Relaxed surfaces of ZnB2C8N8 (P-3m1)

Miller indices refer to the conventional cell with roughly a = 7.6 Å, c = 6.1 Å. A slab's termination, or an adsorbate's site, needn't be the most stable one. Unless it was free, the lattice is the bulk crystal's, which may come from another functional.

A (0001) slab (4 B, 16 C, 16 N and 2 Zn atoms), relaxed in r2SCAN+rVV10:
38
Lattice="7.4625 0 0 -3.7313 6.4627 0 0 0 29.5476" pbc="T T F"
N 3.731 2.154 6.882
C 3.731 2.154 8.035
B 3.731 2.154 9.602
C 2.447 1.413 10.172
C 5.015 1.413 10.172
C 3.731 3.637 10.172
N 1.524 0.88 10.597
N 5.939 0.88 10.597
N 3.731 4.704 10.597
Zn 0 0 11.71
N 3.731 2.154 12.873
N 0 1.751 12.973
N -2.215 5.587 12.973
N 2.215 5.587 12.973
C 0 2.821 13.394
C -1.289 5.052 13.394
C 1.289 5.052 13.394
B 0 4.308 13.944
C 3.731 2.154 14.026
C 0 4.308 15.521
B 3.731 2.154 15.604
C 2.443 1.41 16.154
C 5.02 1.41 16.154
C 3.731 3.642 16.154
N 1.516 0.875 16.574
N 5.946 0.875 16.574
N 3.731 4.712 16.574
N 0 4.308 16.674
Zn 0 0 17.838
N 0 1.759 18.95
N -2.208 5.583 18.95
N 2.208 5.583 18.95
C 0 2.826 19.375
C -1.284 5.05 19.375
C 1.284 5.05 19.375
B 0 4.308 19.945
C 0 4.308 21.513
N 0 4.308 22.666

A (01-12) slab (8 B, 32 C, 32 N and 4 Zn atoms), relaxed in r2SCAN+rVV10 with the first 38 atoms held:
76
Lattice="7.4625 0 0 0 14.1985 0 0 0 29.0398" pbc="T T F"
B 0 7.903 12.132
N 3.731 0.889 12.319
N 0 1.344 12.321
C 1.289 8.804 12.316
C 6.173 8.804 12.316
N 2.224 9.458 12.45
N 5.239 9.458 12.45
C 3.731 5.93 12.996
C 0 0.524 13.125
C 0 6.771 13.24
Zn 3.731 10.747 13.183
C 3.731 1.366 13.369
N 2.224 12.036 13.915
N 5.239 12.036 13.915
N 0 5.952 14.044
N 3.731 6.407 14.046
C 1.289 12.69 14.049
C 6.173 12.69 14.049
B 0 13.591 14.233
B 3.731 2.02 14.806
C 2.442 2.921 14.99
C 5.021 2.921 14.99
N 0 9.204 14.994
N 3.731 9.659 14.995
N 1.507 3.575 15.125
N 5.955 3.575 15.125
C 0 0.046 15.671
C 3.731 8.839 15.8
C 3.731 0.888 15.915
Zn 0 4.864 15.857
C 0 9.681 16.043
N 1.507 6.153 16.59
N 5.955 6.153 16.59
N 3.731 0.068 16.719
N 0 0.523 16.72
C 2.442 6.806 16.724
C 5.021 6.806 16.724
B 3.731 7.708 16.908
N 3.731 12.836 6.962
C 3.731 13.287 8.024
B 3.731 13.918 9.46
C 2.435 0.639 9.64
C 5.028 0.639 9.64
N 1.499 1.301 9.745
N 5.963 1.301 9.745
N 0 6.53 9.774
N 3.731 7.53 9.862
C 3.731 6.584 10.522
Zn 0 2.456 10.633
C 3.731 12.782 10.581
C 0 7.17 10.735
N 1.502 3.815 11.067
N 5.961 3.815 11.067
C 2.435 4.457 11.266
C 5.028 4.457 11.266
N 3.731 11.963 11.389
B 3.731 5.363 11.513
B 0 10.248 17.527
N 0 3.648 17.651
C 1.296 11.154 17.774
C 6.166 11.154 17.774
N 2.229 11.796 17.972
N 5.233 11.796 17.972
C 3.731 8.441 18.305
Zn 3.731 13.154 18.407
C 0 2.828 18.458
C 0 9.027 18.518
N 0 8.081 19.178
N 2.232 0.112 19.295
N 5.231 0.112 19.295
N 3.731 9.08 19.265
C 1.296 0.774 19.4
C 6.166 0.774 19.4
B 0 1.692 19.58
C 0 2.324 21.016
N 0 2.775 22.078
